Relaxed point defects in CaTeO4 (Pbcn)

Each is one defect in a periodic cell, named by the atoms that it adds and removes. Nearby atoms may have rearranged, and its site needn't be the most stable one. Unless it was free, the lattice is the bulk crystal's, which may come from another functional.

O in place of one Te atom (Ca16O65Te15, charge -2, atomic moments summing to 1.7 μB), loosely relaxed in r2SCAN:
96
Lattice="10.4663 0 0 5.2331 0 -10.0089 0 12.6887 0" pbc="T T T"
O 14.431 12.052 -9.86
O 14.111 5.808 -9.675
O 8.91 5.785 -9.638
O 9.416 12.137 -9.639
O 14.202 8.534 -9.473
O 9.289 2.197 -9.39
O 14.725 2.423 -9.351
O 9.029 8.538 -9.422
Te 10.466 0.914 -8.757
O 5.234 1.639 -8.758
Ca 10.466 4.173 -8.759
Ca 5.234 4.443 -8.757
Te 13.058 7.275 -8.777
Ca 7.77 10.623 -8.793
Te 7.878 7.277 -8.742
Ca 13.165 10.623 -8.721
O 6.211 2.423 -8.167
O 11.643 2.197 -8.125
O 11.907 8.537 -8.096
O 6.733 8.535 -8.044
O 12.024 5.785 -7.88
O 11.519 12.139 -7.876
O 6.824 5.81 -7.843
O 6.504 12.053 -7.655
O 9.427 0.566 -7.156
O 14.139 6.901 -7.174
O 8.94 6.875 -7.134
O 4.044 0.395 -6.983
O 8.984 4.112 -6.951
O 9.342 10.483 -6.961
O 3.786 4.168 -6.935
O 4.145 10.394 -6.938
Ca 7.805 2.046 -6.299
Ca 13.171 2.07 -6.304
Te 13.082 5.426 -6.268
Ca 10.47 8.519 -6.261
Te 5.239 11.793 -6.332
Te 10.472 11.769 -6.268
Te 7.869 5.4 -6.248
Ca 5.259 8.54 -6.213
O 6.704 4.125 -5.594
O 11.931 4.147 -5.611
O 11.629 10.486 -5.602
O 11.528 0.542 -5.39
O 6.808 6.87 -5.359
O 12.036 6.9 -5.377
O 6.293 10.502 -5.436
O 6.302 0.601 -5.296
O 9.387 12.128 -4.702
O 8.916 5.75 -4.637
O 3.67 5.774 -4.647
O 4.219 12.097 -4.576
O 9.35 2.176 -4.508
O 4.076 2.188 -4.395
O 3.78 8.518 -4.399
O 9.001 8.504 -4.433
Te 10.47 0.884 -3.764
Ca 10.478 4.13 -3.766
Te 2.618 7.246 -3.754
Te 7.851 7.235 -3.753
Ca 2.618 10.571 -3.753
Ca 7.851 10.565 -3.753
Te 5.228 0.886 -3.741
Ca 5.22 4.132 -3.743
O 11.622 2.187 -3.112
O 6.702 8.505 -3.074
O 11.922 8.518 -3.11
O 6.348 2.178 -2.998
O 6.785 5.749 -2.871
O 1.563 5.773 -2.863
O 11.481 12.096 -2.93
O 6.313 12.129 -2.805
O 9.396 0.6 -2.208
O 4.172 0.542 -2.115
O 3.666 6.899 -2.131
O 8.896 6.868 -2.148
O 9.408 10.501 -2.069
O 3.769 4.146 -1.898
O 8.995 4.122 -1.914
O 4.073 10.486 -1.904
Te 7.832 5.4 -1.26
Ca 10.443 8.539 -1.296
Ca 7.893 2.045 -1.206
Ca 2.528 2.069 -1.202
Te 2.617 5.426 -1.241
Ca 5.234 8.518 -1.247
Te 5.229 11.769 -1.238
Te 10.462 11.792 -1.173
O 6.716 4.111 -0.557
O 1.448 4.169 -0.573
O 1.091 10.393 -0.568
O 1.191 0.394 -0.523
O 6.36 10.483 -0.546
O 6.762 6.875 -0.374
O 6.273 0.566 -0.35
O 1.562 6.902 -0.334

O in place of one Te atom (Ca16O65Te15, charge -4), loosely relaxed in r2SCAN:
96
Lattice="10.4663 0 0 5.2331 0 -10.0089 0 12.6887 0" pbc="T T T"
O 14.404 12.064 -9.933
O 14.116 5.818 -9.677
O 8.894 5.792 -9.637
O 9.42 12.145 -9.632
O 14.196 8.545 -9.502
O 9.307 2.219 -9.409
O 9.029 8.54 -9.415
O 14.656 2.474 -9.295
Te 10.465 0.928 -8.763
O 5.251 1.647 -8.755
Ca 10.462 4.178 -8.761
Ca 5.229 4.345 -8.761
Te 13.066 7.294 -8.781
Ca 7.717 10.687 -8.81
Te 7.865 7.292 -8.741
Ca 13.211 10.688 -8.717
O 6.298 2.496 -8.216
O 11.625 2.219 -8.12
O 11.902 8.544 -8.111
O 6.734 8.545 -8.024
O 12.031 5.796 -7.887
O 11.51 12.145 -7.894
O 6.812 5.818 -7.846
O 6.523 12.061 -7.595
O 9.417 0.567 -7.184
O 14.136 6.932 -7.175
O 8.932 6.878 -7.136
O 8.978 4.122 -6.965
O 4.179 10.33 -6.959
O 9.35 10.479 -6.998
O 3.929 0.271 -6.897
O 3.805 4.206 -6.898
Ca 7.697 2.006 -6.438
Ca 13.259 2.045 -6.402
Te 7.86 5.396 -6.253
Te 13.082 5.448 -6.262
Ca 10.462 8.536 -6.285
Te 5.222 11.785 -6.329
Te 10.47 11.773 -6.288
Ca 5.277 8.549 -6.183
O 6.704 4.136 -5.573
O 11.923 4.174 -5.619
O 11.63 10.481 -5.632
O 11.513 0.559 -5.444
O 6.799 6.87 -5.357
O 12.037 6.932 -5.386
O 6.242 10.484 -5.374
O 6.296 0.607 -5.262
O 9.363 12.132 -4.756
O 9.363 2.181 -4.568
O 8.916 5.748 -4.644
O 3.673 5.8 -4.635
O 4.239 12.082 -4.469
O 4.079 2.2 -4.393
O 3.786 8.538 -4.387
O 8.992 8.494 -4.45
Te 10.471 0.887 -3.795
Ca 10.473 4.107 -3.779
Te 7.85 7.227 -3.759
Te 2.617 7.269 -3.759
Ca 2.617 10.612 -3.757
Ca 7.848 10.593 -3.759
Te 5.222 0.89 -3.719
Ca 5.223 4.108 -3.73
O 11.614 2.196 -3.12
O 6.709 8.493 -3.064
O 11.916 8.538 -3.127
O 11.453 12.076 -3.05
O 6.332 2.182 -2.947
O 6.783 5.748 -2.87
O 1.559 5.802 -2.882
O 6.33 12.131 -2.764
O 9.39 0.603 -2.258
O 8.898 6.865 -2.159
O 4.178 0.56 -2.072
O 3.659 6.929 -2.128
O 9.449 10.478 -2.14
O 8.993 4.131 -1.935
O 3.771 4.172 -1.894
O 4.067 10.48 -1.882
Te 2.611 5.446 -1.254
Te 7.836 5.392 -1.261
Ca 10.422 8.546 -1.334
Ca 5.238 8.536 -1.231
Te 5.226 11.775 -1.23
Te 10.47 11.782 -1.192
Ca 2.429 2.046 -1.106
Ca 8.009 2.001 -1.057
O 1.292 0.272 -0.624
O 1.414 4.208 -0.623
O 1.05 10.331 -0.559
O 6.719 4.12 -0.544
O 6.345 10.481 -0.52
O 6.768 6.878 -0.379
O 6.279 0.566 -0.333
O 1.562 6.932 -0.34

O in place of one Te atom (Ca16O65Te15, charge -1, atomic moments summing to 0.8 μB), loosely relaxed in r2SCAN:
96
Lattice="10.4663 0 0 5.2331 0 -10.0089 0 12.6887 0" pbc="T T T"
O 14.446 12.08 -9.834
O 14.111 5.802 -9.667
O 8.916 5.791 -9.64
O 9.407 12.136 -9.641
O 14.214 8.53 -9.464
O 9.285 2.191 -9.387
O 9.024 8.544 -9.419
O 14.751 2.355 -9.331
Te 10.465 0.907 -8.755
O 5.236 1.595 -8.758
Ca 10.465 4.18 -8.759
Ca 5.234 4.45 -8.757
Te 13.056 7.274 -8.78
Ca 7.78 10.6 -8.777
Te 7.881 7.275 -8.742
Ca 13.152 10.6 -8.737
O 6.187 2.355 -8.185
O 11.645 2.193 -8.128
O 6.723 8.529 -8.055
O 11.913 8.543 -8.101
O 6.827 5.804 -7.852
O 12.019 5.791 -7.88
O 11.527 12.138 -7.873
O 6.489 12.081 -7.678
O 14.135 6.898 -7.175
O 9.436 0.569 -7.142
O 8.937 6.874 -7.134
O 4.134 0.474 -6.979
O 8.987 4.108 -6.947
O 3.769 4.162 -6.948
O 4.141 10.441 -6.923
O 9.334 10.489 -6.946
Ca 7.835 2.058 -6.262
Ca 13.104 2.132 -6.255
Te 7.867 5.398 -6.253
Te 13.077 5.433 -6.272
Ca 10.47 8.511 -6.259
Te 5.311 11.761 -6.315
Te 10.478 11.769 -6.264
Ca 5.245 8.51 -6.224
O 6.694 4.116 -5.618
O 11.925 4.153 -5.61
O 11.631 10.486 -5.594
O 11.536 0.541 -5.368
O 6.805 6.86 -5.362
O 12.033 6.898 -5.375
O 6.31 10.45 -5.427
O 6.327 0.575 -5.289
O 3.666 5.773 -4.653
O 4.194 12.133 -4.655
O 9.413 12.123 -4.676
O 8.908 5.74 -4.638
O 9.349 2.186 -4.485
O 4.073 2.2 -4.397
O 3.778 8.52 -4.405
O 9.004 8.493 -4.433
Te 5.224 0.895 -3.753
Te 10.472 0.896 -3.751
Ca 5.224 4.157 -3.755
Ca 10.474 4.157 -3.754
Te 2.618 7.247 -3.754
Te 7.852 7.229 -3.754
Ca 7.851 10.538 -3.751
Ca 2.617 10.562 -3.751
O 11.624 2.201 -3.108
O 6.7 8.492 -3.074
O 11.924 8.52 -3.106
O 6.346 2.186 -3.018
O 6.795 5.738 -2.872
O 1.567 5.772 -2.859
O 11.504 12.135 -2.85
O 6.286 12.125 -2.827
O 9.371 0.575 -2.214
O 4.162 0.538 -2.135
O 3.67 6.897 -2.136
O 8.901 6.858 -2.148
O 9.392 10.45 -2.077
O 9.007 4.113 -1.889
O 3.774 4.152 -1.9
O 4.071 10.485 -1.911
Ca 2.595 2.131 -1.252
Te 7.836 5.398 -1.256
Ca 10.459 8.509 -1.286
Ca 7.86 2.057 -1.242
Te 2.623 5.434 -1.24
Ca 5.235 8.51 -1.25
Te 5.223 11.766 -1.24
Te 10.39 11.761 -1.189
O 6.714 4.108 -0.562
O 1.465 4.163 -0.561
O 1.095 10.441 -0.584
O 6.37 10.488 -0.56
O 1.1 0.474 -0.526
O 6.261 0.568 -0.361
O 6.767 6.875 -0.377
O 1.568 6.899 -0.336

O in place of one Te atom (Ca16O65Te15, charge -3, atomic moments summing to 0.9 μB), loosely relaxed in r2SCAN:
96
Lattice="10.4663 0 0 5.2331 0 -10.0089 0 12.6887 0" pbc="T T T"
O 14.392 12.094 -9.901
O 14.122 5.804 -9.669
O 8.904 5.783 -9.633
O 9.415 12.131 -9.632
O 14.206 8.532 -9.482
O 9.294 2.197 -9.395
O 9.027 8.534 -9.413
O 14.725 2.404 -9.346
Te 10.467 0.909 -8.757
O 5.235 1.608 -8.759
Ca 10.465 4.165 -8.758
Ca 5.233 4.411 -8.757
Te 13.066 7.279 -8.777
Ca 7.735 10.662 -8.773
Te 7.868 7.28 -8.741
Ca 13.202 10.663 -8.743
O 6.212 2.404 -8.173
O 11.638 2.198 -8.12
O 11.909 8.534 -8.103
O 6.728 8.533 -8.034
O 12.03 5.784 -7.883
O 11.521 12.131 -7.884
O 6.811 5.806 -7.847
O 6.543 12.094 -7.616
O 9.426 0.555 -7.17
O 14.142 6.909 -7.17
O 8.929 6.87 -7.132
O 8.97 4.106 -6.965
O 4.164 10.407 -6.962
O 9.354 10.465 -6.98
O 4.044 0.421 -6.917
O 3.792 4.172 -6.929
Ca 7.787 2.002 -6.33
Ca 13.191 2.042 -6.292
Te 7.857 5.391 -6.254
Te 13.087 5.431 -6.27
Ca 10.471 8.518 -6.272
Te 5.247 11.825 -6.343
Te 10.476 11.758 -6.281
Ca 5.267 8.582 -6.192
O 6.695 4.114 -5.599
O 11.927 4.161 -5.616
O 11.63 10.473 -5.61
O 11.522 0.538 -5.422
O 6.799 6.859 -5.354
O 12.039 6.906 -5.379
O 6.258 10.509 -5.401
O 6.323 0.615 -5.249
O 9.372 12.129 -4.741
O 9.364 2.177 -4.553
O 8.908 5.734 -4.642
O 3.669 5.775 -4.642
O 4.235 12.095 -4.511
O 4.075 2.198 -4.36
O 3.783 8.521 -4.394
O 8.998 8.49 -4.443
Te 10.474 0.879 -3.788
Ca 10.474 4.116 -3.777
Te 7.852 7.227 -3.753
Te 2.618 7.253 -3.753
Ca 2.618 10.6 -3.753
Ca 7.851 10.581 -3.753
Te 5.224 0.88 -3.721
Ca 5.224 4.117 -3.731
O 11.623 2.197 -3.147
O 6.706 8.491 -3.063
O 11.919 8.521 -3.113
O 6.333 2.178 -2.953
O 11.464 12.095 -2.996
O 6.794 5.734 -2.866
O 1.565 5.774 -2.865
O 6.328 12.13 -2.767
O 9.376 0.615 -2.258
O 8.904 6.856 -2.153
O 4.179 0.536 -2.084
O 3.663 6.906 -2.128
O 9.444 10.51 -2.106
O 9.004 4.112 -1.909
O 3.774 4.16 -1.891
O 4.072 10.471 -1.896
Te 7.843 5.391 -1.253
Ca 10.434 8.582 -1.317
Ca 2.509 2.043 -1.217
Ca 7.911 2.001 -1.176
Te 2.614 5.431 -1.238
Ca 5.233 8.518 -1.235
Te 5.227 11.756 -1.225
Te 10.455 11.824 -1.164
O 1.191 0.421 -0.591
O 1.442 4.173 -0.578
O 6.73 4.106 -0.542
O 1.072 10.406 -0.545
O 6.35 10.465 -0.526
O 6.771 6.87 -0.376
O 6.274 0.555 -0.336
O 1.558 6.91 -0.338

Ca in place of one O atom (Ca17O63Te16, charge +2), loosely relaxed in r2SCAN:
96
Lattice="10.4663 0 0 5.2331 0 -10.0089 0 12.6887 0" pbc="T T T"
O 14.073 6.024 -9.675
O 9.409 12.164 -9.66
O 8.869 5.543 -9.589
O 14.739 12.205 -9.637
O 9.303 2.22 -9.47
O 14.162 8.681 -9.457
O 14.557 2.215 -9.442
O 8.999 8.37 -9.415
Ca 4.818 4.332 -9.101
Te 10.459 0.905 -8.764
Te 13.01 7.431 -8.76
Ca 7.848 10.466 -8.774
Ca 13.109 10.68 -8.763
Te 5.333 0.978 -8.726
Te 7.825 7.123 -8.749
Ca 7.675 3.343 -8.581
Ca 10.723 4.238 -8.646
O 11.609 2.187 -8.108
O 6.652 8.376 -8.095
O 11.867 8.693 -8.075
O 6.798 5.548 -7.89
O 11.985 5.951 -7.867
O 6.286 11.959 -7.854
O 11.461 12.146 -7.838
O 4.158 0.482 -7.159
O 9.356 0.654 -7.162
O 14.091 7.004 -7.161
O 3.721 4.23 -7.055
O 8.865 6.775 -7.125
O 8.972 4.027 -6.905
O 3.996 10.409 -6.884
O 9.231 10.557 -6.888
Ca 13.106 2.15 -6.271
Te 13.072 5.506 -6.294
Ca 10.431 8.535 -6.271
Te 5.196 11.684 -6.303
Te 7.824 5.35 -6.208
Ca 5.218 8.472 -6.197
Te 10.391 11.83 -6.231
O 11.895 4.206 -5.702
Ca 7.909 1.976 -5.61
O 6.691 3.997 -5.635
O 6.322 10.431 -5.541
O 11.493 10.548 -5.498
O 6.26 0.477 -5.433
O 11.47 0.621 -5.39
O 6.735 6.777 -5.373
O 12.018 6.928 -5.328
O 3.661 5.771 -4.667
O 4.171 12.094 -4.652
O 8.861 5.715 -4.621
O 9.318 12.314 -4.649
O 8.944 8.498 -4.504
O 4.096 2.155 -4.413
O 3.8 8.503 -4.332
O 9.384 2.312 -4.131
Te 5.254 0.838 -3.815
Ca 5.219 4.151 -3.798
Te 7.803 7.257 -3.78
Ca 2.617 10.508 -3.76
Ca 7.867 10.532 -3.781
Te 10.549 0.934 -3.704
Ca 10.522 4.248 -3.734
Te 2.62 7.233 -3.722
O 6.51 2.116 -3.285
O 11.756 2.235 -3.205
O 6.636 8.526 -3.153
O 11.939 8.487 -3.021
O 6.774 5.764 -2.876
O 6.322 12.099 -2.874
O 11.582 12.152 -2.887
O 1.581 5.722 -2.835
O 4.263 0.546 -2.17
O 8.846 6.974 -2.17
O 9.515 0.602 -2.103
O 3.691 6.816 -2.11
O 3.767 4.069 -1.984
O 4.065 10.521 -1.892
O 9.371 10.55 -1.942
O 9.097 4.29 -1.724
Ca 2.705 2.013 -1.54
Ca 7.906 2.169 -1.306
Te 2.658 5.347 -1.27
Ca 5.185 8.525 -1.308
Te 5.265 11.769 -1.256
Te 7.801 5.538 -1.245
Ca 10.457 8.517 -1.21
Te 10.54 11.794 -1.226
O 6.733 4.193 -0.555
O 1.193 10.468 -0.594
O 6.398 10.493 -0.575
O 1.548 3.998 -0.521
O 1.166 0.547 -0.414
O 6.295 0.58 -0.358
O 1.553 6.74 -0.352
O 6.709 6.978 -0.364

Ca in place of one O atom (Ca17O63Te16, charge +4), loosely relaxed in r2SCAN:
96
Lattice="10.4663 0 0 5.2331 0 -10.0089 0 12.6887 0" pbc="T T T"
O 14.02 5.911 -9.672
O 9.422 12.181 -9.663
O 14.552 12.233 -9.707
O 8.885 5.586 -9.62
O 9.349 2.233 -9.51
O 14.121 8.606 -9.476
O 9.041 8.4 -9.437
Te 10.495 0.926 -8.793
Ca 4.972 4.548 -8.784
Te 7.876 7.154 -8.755
Te 12.965 7.353 -8.782
Ca 7.948 10.415 -8.848
Ca 12.992 10.56 -8.755
Te 5.318 0.594 -8.701
Ca 7.736 3.418 -8.652
Ca 10.721 4.232 -8.738
O 5.743 2.333 -8.347
O 11.699 2.185 -8.174
O 6.703 8.415 -8.104
O 11.831 8.627 -8.094
O 6.846 5.607 -7.88
O 11.938 5.905 -7.851
O 11.472 12.162 -7.854
O 6.382 12.022 -7.812
O 4.151 0.434 -7.207
O 9.379 0.695 -7.182
O 14.079 6.927 -7.204
O 8.914 6.801 -7.136
O 14.117 4.194 -6.989
O 4.08 10.393 -7.006
O 9.002 4.038 -6.913
O 9.205 10.589 -6.901
Te 13.003 5.503 -6.264
Ca 10.415 8.546 -6.252
Te 10.377 11.853 -6.255
Ca 13.02 2.2 -6.217
Te 7.886 5.376 -6.206
Ca 5.216 8.373 -6.246
Te 5.178 11.605 -6.194
Ca 7.837 2.025 -5.659
O 6.71 4.058 -5.641
O 11.856 4.206 -5.618
O 6.182 0.442 -5.45
O 6.335 10.364 -5.539
O 11.505 10.588 -5.536
O 11.433 0.656 -5.387
O 6.785 6.802 -5.381
O 11.986 6.957 -5.342
O 3.637 5.82 -4.685
O 4.09 12.06 -4.663
O 8.908 5.737 -4.619
O 9.301 12.309 -4.647
O 8.969 8.504 -4.455
O 3.991 2.134 -4.405
O 3.754 8.554 -4.399
O 9.259 2.302 -4.069
Ca 5.173 4.214 -3.873
Te 5.169 0.845 -3.823
Te 7.823 7.244 -3.766
Ca 7.84 10.492 -3.78
Te 10.486 0.958 -3.73
Ca 10.495 4.265 -3.676
Te 2.597 7.28 -3.743
Ca 2.559 10.495 -3.728
O 6.432 2.149 -3.424
O 11.681 2.234 -3.179
O 6.648 8.506 -3.137
O 11.921 8.53 -3.016
O 6.785 5.735 -2.906
O 1.56 5.786 -2.85
O 6.272 12.132 -2.918
O 11.547 12.173 -2.869
O 4.21 0.554 -2.177
O 9.475 0.592 -2.082
O 3.681 6.871 -2.142
O 8.854 6.905 -2.149
O 3.758 4.122 -2.023
O 9.308 10.488 -1.974
O 4.024 10.531 -1.864
O 9.056 4.187 -1.755
Ca 2.706 2.107 -1.57
Ca 7.756 2.189 -1.628
Te 2.65 5.404 -1.299
Te 7.787 5.463 -1.267
Ca 5.208 8.51 -1.321
Te 10.454 11.748 -1.324
Te 5.246 11.776 -1.269
Ca 10.439 8.445 -1.202
O 1.532 4.069 -0.565
O 6.692 4.102 -0.646
O 6.407 10.507 -0.629
O 1.08 10.519 -0.517
O 6.298 0.592 -0.416
O 6.672 6.886 -0.374
O 1.071 0.561 -0.319
O 1.57 6.791 -0.341

Ca in place of one O atom (Ca17O63Te16, charge -2), loosely relaxed in r2SCAN:
96
Lattice="10.4663 0 0 5.2331 0 -10.0089 0 12.6887 0" pbc="T T T"
O 14.544 12.133 -9.826
O 9.313 12.052 -9.744
O 8.817 5.688 -9.636
O 14.127 5.787 -9.619
O 9.534 2.34 -9.546
O 14.573 2.319 -9.5
O 9.015 8.372 -9.488
O 14.237 8.543 -9.442
Ca 7.88 0.962 -8.936
Ca 8.043 10.325 -8.91
Ca 5.229 4.192 -8.756
Ca 10.505 4.337 -8.789
Te 7.815 7.174 -8.752
Te 10.874 1.208 -8.689
Te 13.087 7.284 -8.75
Ca 13.092 10.581 -8.721
Te 4.984 1.012 -8.531
O 11.961 2.659 -8.197
O 6.696 8.489 -8.109
O 11.928 8.536 -8.075
O 6.347 2.376 -7.88
O 6.78 5.75 -7.812
O 12.049 5.824 -7.841
O 11.389 11.657 -7.766
O 14.201 0.73 -7.166
O 8.923 6.855 -7.17
O 14.164 6.908 -7.15
O 8.953 0.302 -7.046
O 9.017 4.123 -6.897
O 9.071 10.281 -6.865
O 3.815 4.175 -6.823
O 3.939 10.275 -6.735
Te 10.21 11.667 -6.332
Te 7.888 5.416 -6.223
Te 13.112 5.465 -6.236
Ca 5.233 8.392 -6.176
Ca 10.46 8.488 -6.225
Te 5.258 11.539 -6.233
Ca 7.773 2.176 -5.982
Ca 12.983 2.207 -5.999
O 11.297 0.555 -5.563
O 6.737 4.207 -5.462
O 11.909 4.258 -5.544
O 6.872 6.913 -5.354
O 12.081 6.961 -5.356
O 11.284 10.45 -5.377
O 6.269 10.262 -5.315
O 6.351 0.606 -5.249
O 3.69 5.804 -4.608
O 8.971 5.796 -4.639
O 4.219 12.105 -4.642
O 9.276 12.121 -4.607
O 9.071 8.52 -4.353
O 9.255 2.227 -4.332
O 3.827 8.508 -4.317
O 4.037 2.172 -4.219
Te 10.414 0.849 -3.869
Ca 2.588 10.548 -3.861
Ca 10.445 4.171 -3.754
Te 5.295 0.867 -3.736
Ca 5.27 4.177 -3.705
Te 2.625 7.259 -3.713
Te 7.909 7.255 -3.727
Ca 7.873 10.528 -3.654
O 11.67 2.182 -3.476
O 6.381 2.212 -3.041
O 6.758 8.503 -3.029
O 11.956 8.535 -3.031
O 11.543 12.156 -2.99
O 1.536 5.782 -2.873
O 6.848 5.794 -2.873
O 6.317 12.109 -2.8
O 9.476 0.629 -2.197
O 4.219 0.514 -2.144
O 3.63 6.878 -2.078
O 8.946 6.902 -2.102
O 3.76 4.196 -1.99
O 4.115 10.46 -1.968
O 9.501 10.544 -2.01
O 9.039 4.182 -1.908
Ca 2.678 2.165 -1.843
Ca 7.915 2.143 -1.323
Te 2.565 5.389 -1.261
Ca 5.235 8.506 -1.323
Te 10.554 11.893 -1.251
Te 7.874 5.443 -1.24
Ca 10.484 8.598 -1.238
Te 5.22 11.756 -1.193
O 1.236 0.63 -0.658
O 1.451 4.043 -0.675
O 6.673 4.181 -0.664
O 6.381 10.449 -0.569
O 1.166 10.573 -0.471
O 6.384 0.561 -0.41
O 6.796 6.904 -0.351
O 1.491 6.821 -0.334

Ca in place of one O atom (Ca17O63Te16, charge -4), loosely relaxed in r2SCAN:
96
Lattice="10.4663 0 0 5.2331 0 -10.0089 0 12.6887 0" pbc="T T T"
O 9.249 12.001 -9.929
O 14.039 5.914 -9.668
O 8.808 5.597 -9.556
O 14.715 12.199 -9.612
O 9.4 2.398 -9.522
O 14.141 8.639 -9.501
O 14.49 2.22 -9.409
O 8.989 8.415 -9.404
Ca 4.937 4.337 -8.939
Te 10.592 1.057 -8.778
Ca 10.637 4.353 -8.767
Te 13.01 7.379 -8.783
Ca 7.902 10.47 -8.763
Ca 13.048 10.64 -8.801
Te 5.297 1.004 -8.722
Te 7.781 7.178 -8.688
Ca 7.735 3.255 -8.413
O 11.731 2.429 -8.126
O 11.873 8.641 -8.078
O 6.748 5.589 -7.902
O 12.005 5.907 -7.872
O 6.76 8.53 -7.915
O 6.28 11.916 -7.834
O 11.683 11.959 -7.563
O 4.134 0.479 -7.162
O 14.151 6.959 -7.248
O 8.814 6.793 -7.112
O 3.713 4.225 -7.021
O 9.388 0.613 -6.923
O 9.141 4.094 -6.86
O 3.977 10.393 -6.936
O 9.231 10.545 -6.853
O 6.62 3.346 -6.497
Ca 13.097 2.18 -6.301
Te 13.085 5.528 -6.28
Ca 10.331 8.478 -6.251
Te 5.162 11.663 -6.324
Te 7.691 5.145 -6.163
Ca 5.214 8.459 -6.219
Te 10.426 11.804 -6.192
Ca 7.957 1.788 -5.584
O 11.95 4.218 -5.635
O 6.227 0.437 -5.459
O 12.116 7.05 -5.491
O 6.247 10.429 -5.478
O 11.549 0.616 -5.275
O 11.366 10.473 -5.307
O 6.672 7.123 -5.198
O 3.728 5.807 -4.74
O 4.102 12.133 -4.723
O 4.115 2.2 -4.502
O 9.036 5.995 -4.486
O 9.371 12.3 -4.526
O 3.742 8.555 -4.441
O 9.01 8.682 -4.377
O 9.411 2.319 -4.09
Te 5.222 0.858 -3.864
Ca 10.476 4.35 -3.828
Te 7.868 7.341 -3.792
Ca 2.616 10.52 -3.797
Ca 5.139 4.197 -3.734
Te 2.6 7.279 -3.73
Ca 7.847 10.556 -3.729
Te 10.589 0.948 -3.647
O 6.5 2.15 -3.363
O 11.918 5.898 -3.188
O 11.774 2.245 -3.092
O 11.97 8.606 -3.034
O 6.275 12.112 -2.989
O 6.795 5.747 -2.893
O 6.802 8.592 -2.915
O 11.597 12.136 -2.818
O 4.2 0.549 -2.286
O 3.702 6.858 -2.233
O 8.83 7.003 -2.064
O 4.201 10.456 -2.142
O 9.533 0.618 -2.049
O 3.772 3.95 -1.976
O 9.332 10.572 -1.88
O 9.105 4.265 -1.807
Ca 2.721 1.957 -1.372
Ca 7.906 2.174 -1.345
Te 7.823 5.514 -1.297
Ca 5.138 8.476 -1.317
Ca 10.491 8.485 -1.252
Te 5.239 11.755 -1.308
Te 2.508 5.175 -1.243
Te 10.54 11.78 -1.186
O 6.356 0.553 -0.643
O 6.734 4.158 -0.643
O 1.165 10.436 -0.552
O 6.381 10.474 -0.613
O 1.155 0.496 -0.39
O 1.487 3.611 -0.27
O 6.677 6.907 -0.338
O 1.366 6.997 -0.129

Ca in place of one O atom (Ca17O63Te16, charge +3, atomic moments summing to 0.8 μB), loosely relaxed in r2SCAN:
96
Lattice="10.4663 0 0 5.2331 0 -10.0089 0 12.6887 0" pbc="T T T"
O 14.062 5.831 -9.672
O 9.432 12.148 -9.664
O 14.582 12.081 -9.706
O 8.88 5.61 -9.634
O 9.401 2.212 -9.543
O 14.185 8.559 -9.463
O 9.033 8.451 -9.434
Te 10.509 0.896 -8.794
Ca 10.761 4.207 -8.75
Te 7.881 7.191 -8.763
Te 13.025 7.307 -8.779
Ca 7.844 10.497 -8.781
Ca 13.023 10.541 -8.764
Te 5.155 0.835 -8.739
Ca 7.838 3.474 -8.732
Ca 5.016 4.503 -8.64
O 11.703 2.163 -8.159
O 6.699 8.433 -8.098
O 11.89 8.574 -8.085
O 6.096 2.327 -8.027
O 6.859 5.641 -7.878
O 11.981 5.864 -7.857
O 11.485 12.134 -7.856
O 6.225 12.155 -7.886
O 9.386 0.664 -7.195
O 14.136 6.861 -7.199
O 4.051 0.474 -7.132
O 8.923 6.829 -7.146
O 4.028 10.408 -6.968
O 3.646 4.13 -6.935
O 8.986 4.069 -6.906
O 9.227 10.557 -6.919
Te 13.013 5.47 -6.251
Ca 10.432 8.543 -6.259
Te 5.143 11.688 -6.274
Te 10.385 11.828 -6.261
Ca 12.989 2.156 -6.159
Te 7.88 5.416 -6.198
Ca 5.217 8.449 -6.25
Ca 7.753 2.059 -5.807
O 6.7 4.136 -5.582
O 11.831 4.201 -5.628
O 6.35 10.457 -5.641
O 11.514 10.561 -5.543
O 6.161 0.484 -5.43
O 11.414 0.621 -5.38
O 6.8 6.865 -5.385
O 12.008 6.947 -5.363
O 3.629 5.784 -4.663
O 4.104 12.054 -4.652
O 9.299 12.246 -4.662
O 8.919 5.775 -4.623
O 3.765 8.534 -4.402
O 8.98 8.528 -4.447
O 3.947 2.128 -4.337
O 9.206 2.251 -4.172
Te 5.154 0.833 -3.811
Ca 5.169 4.195 -3.809
Te 2.602 7.27 -3.75
Te 7.832 7.27 -3.759
Ca 7.829 10.523 -3.801
Te 10.428 0.93 -3.736
Ca 10.458 4.231 -3.722
Ca 2.556 10.512 -3.725
O 6.382 2.162 -3.377
O 11.611 2.237 -3.205
O 6.657 8.532 -3.126
O 11.92 8.523 -3.051
O 1.533 5.783 -2.864
O 6.788 5.766 -2.899
O 6.287 12.138 -2.901
O 11.53 12.196 -2.866
O 4.205 0.524 -2.155
O 9.429 0.58 -2.094
O 3.669 6.856 -2.145
O 8.873 6.908 -2.147
O 3.707 4.102 -1.987
O 9.356 10.491 -2.007
O 4.067 10.498 -1.91
O 9.031 4.159 -1.846
Ca 2.64 2.046 -1.599
Ca 7.742 2.157 -1.625
Te 2.606 5.409 -1.3
Te 7.82 5.446 -1.281
Ca 5.216 8.496 -1.303
Te 5.256 11.75 -1.267
Te 10.463 11.762 -1.276
Ca 10.456 8.486 -1.24
O 6.7 4.101 -0.664
O 1.47 4.095 -0.555
O 1.158 10.509 -0.591
O 6.408 10.475 -0.619
O 6.317 0.558 -0.405
O 6.723 6.872 -0.367
O 1.041 0.59 -0.346
O 1.569 6.826 -0.348
